Relaxed structures from a DFT study of an O vacancy near the interface of amorphous HfO2 on amorphous In3GaZn2O8

They can include metastable forms and reference structures, such as a clean host or a free molecule. Learned potentials proposed many of the starting structures, and made any amorphous part.

A periodic cell (Ga10Hf40In30O159Zn20, charge +2), relaxed in r2SCAN:
259
Lattice="11 0 0 0 11 0 0 0 26.6804" pbc="T T T"
O 4.326 5.728 0.341
In 1.72 9.251 0.267
O 5.068 10.993 0.536
Ga 0.835 4.075 0.746
O 3.46 8.245 0.752
In 9.621 1.82 0.942
O 10.523 5.395 0.945
Zn 5.048 1.86 1.077
O 0.391 7.79 1.15
O 6.98 5.275 1.449
Zn 6.898 7.375 1.423
O 7.429 9.627 1.485
O 8.844 7.314 1.6
In 9.612 9.364 1.81
O 0.55 2.61 1.901
O 0.7 10.207 1.93
In 1.872 0.956 2.006
In 4.862 9.479 1.971
O 1.921 4.997 2.062
In 3.653 6.477 2.127
Zn 7.213 0.389 2.263
In 8.861 5.256 2.348
O 3.555 2.165 2.425
Zn 5.896 4.077 2.449
Ga 0.718 6.439 2.408
O 9.23 0.397 2.486
O 6.365 2.22 2.579
O 9.105 3.187 2.786
O 5.389 7.578 2.785
O 3.149 10.417 2.955
O 2.111 7.297 3.321
Zn 3.011 3.772 3.357
O 4.587 4.985 3.502
O 5.825 10.643 3.573
O 10.516 5.879 3.697
In 1.563 9.225 3.685
Zn 4.333 0.869 3.78
In 10.975 3.442 3.928
O 10.265 9.068 3.927
Zn 7.731 2.379 3.986
O 0.731 1.324 4.175
O 7.892 5.602 4.266
In 10.007 0.143 4.475
In 5.791 6.529 4.657
In 9.268 7.351 4.737
O 1.857 3.798 4.94
O 8.043 0.612 4.979
O 7.297 8.023 4.997
In 6.671 9.887 5.368
O 3.64 1.431 5.455
O 9.823 3.703 5.641
O 7.095 3.033 5.728
O 3.882 6.887 5.726
O 1.86 9.239 5.737
Ga 8.082 4.626 5.871
In 1.649 1.489 6.073
In 2.647 5.263 6.246
O 6.292 5.425 6.377
O 4.758 9.728 6.359
O 10.802 0.188 6.453
Ga 3.371 8.473 6.498
O 9.902 7.971 6.643
Ga 4.269 0.439 6.881
Zn 5.504 3.522 6.874
Zn 0.312 9.275 6.897
In 7.665 1.315 6.959
O 7.543 10.247 7.312
O 5.619 1.527 7.481
O 3.821 4.165 7.526
O 8.825 5.38 7.454
O 1.031 5.66 7.482
In 10.603 4.103 7.588
O 2.716 0.405 7.85
O 0.951 2.44 7.873
O 9.095 2.325 8.019
Ga 9.077 7.123 8.007
Zn 6.299 6.066 8.138
O 2.855 8.159 8.253
In 10.582 0.843 8.443
O 7.447 7.545 8.816
O 0.379 9.874 8.804
O 6.364 4.095 8.888
Zn 1.547 6.773 8.969
In 7.041 9.671 9.239
Zn 2.243 1.966 9.303
Zn 5.475 1.249 9.477
O 10.199 7.128 9.525
In 2.735 9.858 9.457
In 8.047 3.24 9.637
In 4.292 4.428 9.578
O 7.373 0.937 9.687
O 10.04 4.153 9.718
O 4.948 10.347 9.662
O 5.152 6.411 9.771
O 4.064 2.41 9.918
O 2.606 5.597 10.238
Ga 10.718 8.934 10.253
O 10.397 1.109 10.469
O 1.366 8.007 10.615
O 8.93 9.449 10.579
O 2.303 0.455 10.672
Ga 9.903 5.729 10.68
In 6.792 6.982 10.969
O 1.651 2.91 11.147
In 3.659 7.178 11.132
In 8.572 0.585 11.344
O 6.509 8.979 11.265
O 8.191 5.591 11.357
In 10.617 2.957 11.599
O 3.455 9.14 11.649
O 8.458 2.772 11.66
Ga 5.072 10.095 11.659
Zn 0.874 0.393 11.941
In 3.564 1.893 11.947
O 4.041 4.03 12.102
In 2.029 4.719 12.124
O 10.896 5.146 12.103
O 10.943 9.675 12.119
O 5.422 0.879 12.225
O 5.299 6.716 12.539
In 1.363 8.31 12.804
Zn 8.031 4.26 12.892
In 9.043 8.875 12.863
O 10.711 1.459 13.131
O 8.036 10.747 13.106
O 2.541 6.554 13.155
Ga 4.931 5.067 13.299
O 2.487 0.923 13.494
O 10.555 7.417 13.553
O 5.153 9.858 13.687
O 6.386 4.096 13.787
O 1.156 3.875 13.935
O 7.727 7.693 13.884
Zn 5.859 8.046 13.953
Hf 6.31 0.435 14.277
Hf 10.941 5.585 14.326
O 9.228 4.521 14.362
Zn 3.323 10.349 14.362
Zn 9.72 0.657 14.743
Hf 1.106 1.989 14.727
O 2.199 8.731 14.696
O 4.275 5.28 15.022
O 5.151 1.947 15.083
Hf 3.125 6.998 15.399
O 0.445 10.918 15.375
O 8.013 0.423 15.458
Zn 8.257 6.795 15.492
O 4.91 7.967 15.647
O 10.374 2.383 15.675
Hf 5.803 3.903 15.787
O 1.431 5.938 15.773
O 2.413 2.374 16.206
O 9.957 5.988 16.172
O 5.76 10.76 16.168
O 6.966 5.47 16.325
O 3.058 10.731 16.282
O 7.456 2.815 16.385
Hf 9.225 3.887 16.412
Hf 1.326 9.733 16.708
Hf 4.3 1.208 16.861
O 7.64 7.978 16.995
Hf 5.796 8.946 17.201
O 4.614 3.404 17.332
O 2.484 7.818 17.273
Hf 7.777 0.951 17.374
O 10.781 8.29 17.367
O 0.118 4.138 17.543
Hf 0.612 6.405 17.633
O 9.474 10.71 17.677
Hf 2.005 3.326 17.903
O 8.63 4.686 18.186
O 5.916 1.281 18.317
O 9.216 2.109 18.266
Hf 7.075 6.04 18.314
Hf 9.027 8.829 18.337
O 5.3 7.398 18.412
O 4.47 9.912 18.522
O 7.204 10.037 18.512
O 1.273 10.684 18.485
O 3.334 1.882 18.674
O 2.158 5.198 18.686
O 0.863 2.166 19.107
Hf 10.47 0.586 19.253
O 5.978 4.814 19.281
Hf 5.226 3.01 19.446
Hf 10.044 3.703 19.43
Hf 3.606 8.158 19.401
O 10.667 5.892 19.485
O 8.322 7.209 19.473
O 1.495 7.741 19.75
O 10.004 9.491 19.997
Hf 5.881 10.7 20.047
Hf 2.49 0.681 20.108
O 6.817 2.448 20.498
Hf 1.518 5.797 20.635
O 3.624 6.561 20.643
O 4.504 1.04 20.733
O 9.811 1.97 20.715
O 8.695 4.521 20.714
O 2.708 9.723 20.754
O 5.061 9.031 20.91
O 0.621 0.201 21.014
O 0.477 4.011 21.029
O 4.283 3.696 21.137
Hf 9.278 6.364 21.135
Hf 0.692 9.082 21.203
O 7.316 10.655 21.39
O 2.288 1.94 21.723
O 0.09 6.988 21.872
Hf 7.493 3.481 21.994
Hf 0.304 2.162 22.094
O 8.014 7.619 22.095
Hf 4.389 5.496 22.223
O 6.405 5.198 22.386
O 2.25 5.644 22.531
Hf 3.891 9.137 22.612
Hf 4.145 2.152 22.659
Hf 8.194 9.53 22.679
O 1.951 8.564 22.834
O 10.21 9.403 22.804
O 4.184 0.035 23.13
O 8.854 5.37 23.08
O 6.188 2.357 23.254
O 8.899 2.61 23.282
O 4.79 7.367 23.281
O 4.028 4.052 23.625
O 0.596 0.677 23.734
O 0.438 3.261 23.821
Hf 7.254 6.581 23.806
Hf 1.345 6.86 23.833
O 7.266 8.64 24.28
O 8.607 10.916 24.273
Hf 9.718 4.205 24.545
O 3.215 1.843 24.576
Hf 7.516 1.703 24.686
Hf 10.505 10.246 24.698
O 6.126 0.186 24.938
O 10.926 5.906 24.918
O 3.733 9.195 24.877
O 5.75 5.789 25.011
O 2.796 6.294 25.057
Hf 4.121 0.118 25.275
Hf 1.17 1.895 25.275
O 0.579 8.497 25.255
O 8.043 3.501 25.501
O 8.4 6.252 25.507
Hf 3.863 4.3 25.599
Hf 4.474 7.372 25.603
Hf 7.277 9.881 26.086
O 10.842 0.562 26.212
O 10.594 3.127 26.199
O 9.286 9.138 26.23
O 2.17 3.511 26.296
Zn 6.766 4.687 26.309
O 5.299 3.141 26.371
Hf 10.026 7.109 26.359
O 2.383 0.31 26.528
O 6.025 8.286 26.579
O 7.912 0.957 26.665

A periodic cell (Ga10Hf40In30O159Zn20), relaxed in r2SCAN:
259
Lattice="11 0 0 0 11 0 0 0 26.6804" pbc="T T T"
O 4.345 5.736 0.326
In 1.728 9.258 0.271
O 5.074 0.003 0.497
Ga 0.839 4.089 0.744
O 3.478 8.255 0.719
In 9.623 1.841 0.943
O 10.51 5.395 0.906
Zn 5.066 1.869 1.075
O 0.409 7.783 1.125
O 7.005 5.298 1.424
Zn 6.906 7.388 1.415
O 7.422 9.655 1.47
O 8.854 7.336 1.552
In 9.62 9.371 1.802
O 0.571 2.615 1.893
O 0.706 10.21 1.907
In 1.87 0.966 2.017
O 1.942 5.045 1.997
In 4.867 9.505 1.951
In 3.667 6.498 2.116
Zn 7.24 0.41 2.297
In 8.884 5.277 2.346
O 3.569 2.177 2.408
Zn 5.924 4.109 2.449
Ga 0.74 6.458 2.411
O 9.252 0.397 2.451
O 6.419 2.261 2.5
O 9.143 3.207 2.752
O 5.399 7.608 2.751
O 3.144 10.421 2.926
Zn 3.031 3.799 3.333
O 2.127 7.337 3.3
O 4.607 5.016 3.469
O 5.796 10.696 3.527
O 10.519 5.912 3.674
In 1.558 9.251 3.704
Zn 4.28 0.879 3.796
Zn 7.749 2.464 3.946
O 10.279 9.072 3.909
In -0.001 3.415 3.97
O 0.731 1.302 4.225
O 7.895 5.614 4.25
In 9.983 0.139 4.478
In 5.795 6.565 4.649
In 9.277 7.366 4.741
O 1.858 3.939 4.843
O 8.026 0.696 4.884
O 7.31 8.067 4.913
In 6.672 9.93 5.294
O 3.555 1.402 5.46
O 9.806 3.701 5.646
O 7.059 3.108 5.673
O 3.877 6.914 5.682
O 1.902 9.32 5.758
Ga 8.095 4.667 5.88
In 1.589 1.222 6.193
In 2.614 5.296 6.237
O 4.79 9.739 6.337
O 6.318 5.493 6.378
O 10.712 0.073 6.482
Ga 3.409 8.486 6.506
O 9.916 7.936 6.66
Ga 4.313 0.46 6.853
In 7.663 1.418 6.878
Zn 5.495 3.594 6.867
Zn 0.348 9.198 6.92
O 7.534 10.352 7.17
O 5.619 1.595 7.444
O 3.825 4.242 7.527
O 8.842 5.339 7.494
O 1.006 5.62 7.525
In 10.612 4.003 7.627
O 2.825 0.36 7.909
O 0.885 2.283 7.917
O 9.097 2.321 8.03
Ga 9.082 7.081 8.02
Zn 6.233 6.1 8.149
O 2.934 8.106 8.263
In 10.366 0.625 8.514
O 7.439 7.561 8.787
O 0.63 9.833 8.789
O 6.341 4.147 8.902
Zn 1.61 6.744 8.967
In 7.118 9.704 9.073
Zn 5.447 1.269 9.429
Zn 2.162 1.905 9.351
In 2.822 9.823 9.489
In 4.279 4.411 9.59
O 10.143 7.179 9.595
O 7.327 1.136 9.699
In 8.027 3.26 9.653
O 9.126 9.99 9.727
O 5.12 10.309 9.673
O 10.035 4.18 9.77
O 5.128 6.444 9.796
O 4.015 2.382 9.918
Ga 10.711 8.946 10.134
O 2.595 5.566 10.276
O 10.44 1.178 10.509
O 2.317 0.397 10.743
Ga 9.895 5.748 10.738
O 1.423 8.02 10.674
In 6.788 7.018 10.934
O 1.658 2.883 11.212
In 3.618 7.177 11.158
In 8.557 0.581 11.269
O 6.912 9.06 11.333
O 8.19 5.643 11.439
In 10.617 2.976 11.632
O 3.657 9.157 11.601
Ga 5.288 10.069 11.642
O 8.481 2.784 11.707
Zn 0.77 0.332 11.847
In 3.575 1.832 11.95
O 10.688 9.575 11.978
O 4.066 4.002 12.118
In 2.052 4.688 12.166
O 10.919 5.187 12.16
O 5.483 0.867 12.263
O 5.304 6.729 12.548
In 1.234 8.291 12.809
Zn 8.04 4.264 12.909
In 8.92 8.826 12.995
O 10.783 1.414 13.144
O 8.126 10.823 13.117
O 2.494 6.552 13.204
Ga 4.968 5.057 13.283
O 2.576 0.929 13.573
O 10.524 7.433 13.703
O 5.243 9.833 13.708
O 6.405 4.095 13.827
O 1.16 3.853 13.978
Zn 5.813 7.987 14.011
O 7.67 7.658 14.058
Hf 6.331 0.447 14.281
Zn 3.368 10.303 14.325
O 9.228 4.512 14.411
Hf 10.949 5.56 14.364
Zn 9.711 0.645 14.682
Hf 1.135 1.943 14.72
O 2.18 8.735 14.658
O 4.277 5.279 15.004
O 5.161 1.94 15.114
Hf 3.097 6.974 15.356
O 0.433 10.887 15.38
O 8.026 0.4 15.477
Zn 8.282 6.735 15.583
O 10.383 2.347 15.677
O 4.85 7.967 15.69
Hf 5.791 3.902 15.805
O 1.444 5.9 15.812
O 2.422 2.344 16.231
O 9.977 5.954 16.229
O 5.775 10.758 16.192
O 3.072 10.698 16.274
O 7.455 2.809 16.398
Hf 9.251 3.835 16.431
O 6.913 5.473 16.378
Hf 1.335 9.721 16.698
Hf 4.293 1.186 16.862
O 7.627 7.961 17.044
Hf 5.79 8.938 17.21
O 2.453 7.814 17.265
Hf 7.772 0.938 17.377
O 4.594 3.417 17.354
O 10.767 8.285 17.381
O 0.132 4.109 17.57
Hf 0.623 6.413 17.654
O 9.466 10.701 17.697
Hf 2.022 3.32 17.91
O 8.624 4.668 18.196
O 5.913 1.281 18.323
O 9.23 2.104 18.258
Hf 7.071 6.026 18.349
O 5.292 7.399 18.438
Hf 9.022 8.821 18.353
O 4.466 9.913 18.526
O 7.2 10.037 18.528
O 1.273 10.675 18.483
O 3.34 1.869 18.681
O 2.169 5.193 18.706
O 0.882 2.153 19.125
Hf 10.478 0.579 19.25
O 5.965 4.814 19.323
Hf 10.048 3.696 19.434
Hf 3.599 8.16 19.399
Hf 5.218 3.003 19.451
O 10.672 5.882 19.494
O 8.332 7.199 19.493
O 1.49 7.733 19.747
O 9.999 9.488 20.014
Hf 5.882 10.707 20.049
Hf 2.487 0.68 20.112
O 6.82 2.447 20.496
Hf 1.524 5.789 20.643
O 4.506 1.049 20.734
O 9.813 1.961 20.711
O 8.697 4.517 20.711
O 3.622 6.574 20.653
O 2.709 9.72 20.749
O 5.068 9.037 20.91
O 0.622 0.193 21.017
O 0.474 4.009 21.038
O 4.269 3.699 21.136
Hf 9.29 6.355 21.147
Hf 0.694 9.079 21.205
O 7.32 10.662 21.388
O 2.285 1.938 21.724
O 0.1 6.986 21.876
Hf 7.494 3.484 21.991
Hf 0.3 2.155 22.099
O 8.028 7.62 22.089
Hf 4.396 5.501 22.223
O 6.41 5.202 22.377
O 2.255 5.642 22.534
Hf 3.899 9.138 22.609
Hf 4.144 2.159 22.657
Hf 8.209 9.534 22.668
O 1.96 8.566 22.828
O 10.225 9.398 22.802
O 4.184 0.04 23.112
O 8.86 5.369 23.068
O 6.189 2.363 23.239
O 8.911 2.613 23.265
O 4.802 7.368 23.269
O 4.035 4.06 23.623
O 0.6 0.682 23.726
O 0.445 3.264 23.814
Hf 7.261 6.59 23.803
Hf 1.353 6.867 23.836
O 8.622 10.926 24.243
O 7.274 8.652 24.259
Hf 9.728 4.21 24.542
O 3.218 1.847 24.56
Hf 7.526 1.704 24.672
Hf 10.51 10.249 24.7
O 6.135 0.189 24.905
O 10.934 5.908 24.902
O 3.753 9.2 24.853
O 5.76 5.793 24.996
O 2.807 6.303 25.048
O 0.59 8.502 25.242
Hf 4.126 0.124 25.262
Hf 1.176 1.894 25.278
O 8.039 3.515 25.471
O 8.412 6.262 25.478
Hf 3.866 4.307 25.598
Hf 4.49 7.38 25.599
Hf 7.282 9.9 26.079
O 10.845 0.566 26.201
O 10.597 3.126 26.185
O 9.288 9.15 26.205
O 5.301 3.136 26.337
O 2.168 3.518 26.277
Zn 6.764 4.683 26.305
Hf 10.033 7.116 26.353
O 2.385 0.315 26.499
O 6.049 8.288 26.547
O 7.931 0.968 26.622

A periodic cell (Ga10Hf40In30O159Zn20, charge +2), relaxed in r2SCAN:
259
Lattice="11 0 0 0 11 0 0 0 26.6804" pbc="T T T"
O 4.349 5.753 0.339
In 1.723 9.264 0.266
O 5.063 0.031 0.522
O 3.47 8.269 0.737
Ga 0.846 4.095 0.751
In 9.636 1.846 0.943
O 10.525 5.412 0.936
Zn 5.048 1.895 1.076
O 0.4 7.808 1.145
O 7.007 5.314 1.433
Zn 6.906 7.401 1.421
O 7.424 9.657 1.478
O 8.854 7.346 1.587
In 9.615 9.387 1.8
O 0.578 2.625 1.918
In 4.867 9.513 1.949
O 0.698 10.233 1.917
In 1.888 0.974 1.97
O 1.943 5.052 2.013
In 3.659 6.517 2.121
Zn 7.218 0.444 2.217
O 3.562 2.192 2.421
Zn 5.902 4.128 2.422
In 8.881 5.283 2.352
Ga 0.731 6.463 2.412
O 9.238 0.415 2.461
O 6.409 2.285 2.507
O 9.145 3.218 2.78
O 5.394 7.62 2.774
O 3.138 10.434 2.931
Zn 3.021 3.816 3.328
O 2.116 7.339 3.317
O 4.605 5.027 3.481
O 5.798 10.722 3.52
O 10.515 5.928 3.691
In 1.55 9.259 3.679
Zn 4.269 0.886 3.796
Zn 7.731 2.454 3.944
O 10.268 9.092 3.923
In 10.996 3.428 3.973
O 0.7 1.326 4.258
O 7.902 5.632 4.268
In 9.967 0.158 4.471
In 5.793 6.565 4.649
In 9.263 7.379 4.721
O 1.854 3.955 4.849
O 8.017 0.697 4.905
O 7.3 8.075 4.941
In 6.655 9.941 5.274
O 3.534 1.409 5.46
O 7.065 3.108 5.681
O 9.81 3.709 5.657
O 3.865 6.917 5.689
O 1.875 9.329 5.741
Ga 8.097 4.668 5.882
In 1.57 1.209 6.193
In 2.614 5.299 6.237
O 4.766 9.75 6.313
O 6.313 5.493 6.378
O 10.679 0.07 6.486
Ga 3.386 8.5 6.481
O 9.901 7.921 6.654
Ga 4.292 0.463 6.849
In 7.644 1.41 6.885
Zn 5.492 3.594 6.856
Zn 0.319 9.199 6.898
O 7.488 10.348 7.175
O 5.6 1.597 7.435
O 3.834 4.26 7.527
O 8.83 5.336 7.505
O 1.008 5.614 7.532
In 10.603 4.003 7.627
O 2.79 0.357 7.888
O 0.866 2.28 7.91
O 9.082 2.305 8.033
Ga 9.055 7.084 8.013
Zn 6.233 6.084 8.149
O 2.92 8.114 8.237
In 10.357 0.622 8.514
O 7.419 7.561 8.776
O 0.599 9.826 8.773
O 6.345 4.116 8.898
Zn 1.626 6.746 8.958
In 7.069 9.705 9.075
Zn 2.137 1.903 9.345
Zn 5.431 1.275 9.424
In 2.79 9.822 9.466
In 4.289 4.401 9.592
O 10.085 7.183 9.604
O 5.042 10.333 9.635
O 7.309 1.111 9.699
In 8.025 3.237 9.659
O 9.104 9.976 9.727
O 10.032 4.158 9.763
O 5.157 6.416 9.807
O 3.989 2.38 9.898
Ga 10.686 8.941 10.128
O 2.61 5.574 10.254
O 10.428 1.167 10.508
O 1.379 8.006 10.628
O 2.295 0.391 10.729
Ga 9.891 5.729 10.717
In 6.815 7.035 10.945
O 1.641 2.884 11.192
In 3.663 7.145 11.16
O 6.799 9.074 11.222
In 8.552 0.544 11.258
O 8.184 5.624 11.407
O 3.599 9.128 11.57
Ga 5.226 10.071 11.615
O 8.473 2.767 11.7
In 10.606 2.964 11.652
Zn 0.771 0.342 11.86
In 3.568 1.842 11.935
O 10.707 9.57 11.982
O 4.072 4.018 12.079
In 2.046 4.688 12.137
O 10.914 5.201 12.145
O 5.459 0.862 12.232
O 5.345 6.734 12.547
In 1.313 8.29 12.751
Zn 8.04 4.257 12.904
O 2.539 6.541 13.139
O 8.095 10.758 13.078
O 10.764 1.405 13.151
Ga 4.966 5.059 13.273
In 9.121 8.926 13.274
O 2.569 0.922 13.542
O 10.611 7.462 13.726
O 5.232 9.828 13.666
O 6.401 4.089 13.801
O 1.161 3.841 13.941
O 7.735 7.666 14.001
Zn 5.864 8.009 14.001
Hf 6.322 0.44 14.268
Zn 3.378 10.314 14.335
O 9.24 4.493 14.39
Hf 10.959 5.548 14.358
O 2.224 8.727 14.596
Hf 1.159 1.942 14.717
Zn 9.735 0.696 14.759
O 4.279 5.276 14.988
O 5.155 1.934 15.091
Hf 3.113 6.988 15.348
O 8.029 0.377 15.448
O 0.436 10.859 15.351
Zn 8.259 6.722 15.577
O 10.419 2.358 15.688
O 4.881 7.962 15.666
Hf 5.793 3.894 15.79
O 1.454 5.894 15.781
O 2.432 2.357 16.219
O 9.977 5.952 16.199
O 5.77 10.752 16.163
O 3.063 10.706 16.263
O 7.464 2.794 16.361
Hf 9.249 3.839 16.433
O 6.917 5.466 16.364
Hf 1.337 9.716 16.718
Hf 4.296 1.189 16.86
O 7.634 7.968 17.019
O 2.441 7.826 17.216
Hf 5.793 8.939 17.208
O 4.614 3.407 17.341
Hf 7.775 0.937 17.366
O 10.765 8.281 17.371
O 0.131 4.123 17.56
Hf 0.626 6.408 17.637
O 9.47 10.707 17.683
Hf 2.018 3.326 17.907
O 9.224 2.113 18.244
O 8.626 4.677 18.184
O 5.921 1.28 18.312
Hf 7.066 6.029 18.346
O 5.295 7.4 18.428
Hf 9.024 8.824 18.351
O 4.471 9.92 18.516
O 7.202 10.038 18.514
O 1.271 10.681 18.478
O 3.34 1.874 18.674
O 2.171 5.2 18.691
O 0.877 2.161 19.116
Hf 10.473 0.588 19.249
O 5.972 4.812 19.32
Hf 10.049 3.708 19.434
Hf 3.625 8.172 19.433
Hf 5.223 3.002 19.453
O 10.677 5.898 19.482
O 8.324 7.205 19.485
O 1.515 7.748 19.743
O 10.008 9.493 20.003
Hf 5.885 10.714 20.046
Hf 2.488 0.693 20.115
O 6.822 2.439 20.494
Hf 1.53 5.801 20.637
O 4.507 1.052 20.731
O 9.811 1.975 20.705
O 8.696 4.529 20.71
O 3.633 6.564 20.652
O 2.71 9.738 20.761
O 5.06 9.039 20.905
O 0.618 0.206 21.013
O 0.477 4.019 21.03
O 4.284 3.7 21.143
Hf 9.291 6.368 21.143
Hf 0.698 9.088 21.204
O 7.319 10.657 21.384
O 2.287 1.948 21.727
O 0.105 6.998 21.867
Hf 7.495 3.483 21.986
Hf 0.3 2.167 22.096
O 8.028 7.628 22.092
Hf 4.401 5.503 22.232
O 6.417 5.205 22.386
O 2.256 5.649 22.533
Hf 3.895 9.15 22.621
Hf 4.148 2.165 22.663
Hf 8.206 9.539 22.675
O 1.959 8.575 22.835
O 10.222 9.41 22.802
O 4.197 0.049 23.122
O 8.872 5.383 23.073
O 6.194 2.367 23.248
O 8.908 2.623 23.271
O 4.796 7.38 23.276
O 4.036 4.064 23.632
O 0.6 0.691 23.726
O 0.443 3.273 23.818
Hf 7.268 6.592 23.804
Hf 1.355 6.87 23.835
O 7.277 8.652 24.273
O 8.617 10.93 24.263
Hf 9.727 4.222 24.545
O 3.217 1.851 24.569
Hf 7.526 1.715 24.681
Hf 10.514 10.259 24.697
O 6.137 0.198 24.928
O 10.939 5.917 24.917
O 3.744 9.212 24.866
O 5.763 5.808 25.003
O 2.808 6.309 25.058
O 0.588 8.51 25.25
Hf 4.131 0.135 25.27
Hf 1.177 1.912 25.269
O 8.051 3.517 25.491
O 8.415 6.263 25.495
Hf 3.866 4.324 25.605
Hf 4.49 7.39 25.598
Hf 7.291 9.897 26.077
O 10.848 0.582 26.204
O 10.607 3.146 26.202
O 9.295 9.156 26.221
O 2.18 3.517 26.297
Zn 6.777 4.703 26.304
O 5.307 3.164 26.356
Hf 10.037 7.123 26.36
O 2.385 0.321 26.516
O 6.035 8.309 26.569
O 7.926 0.974 26.654
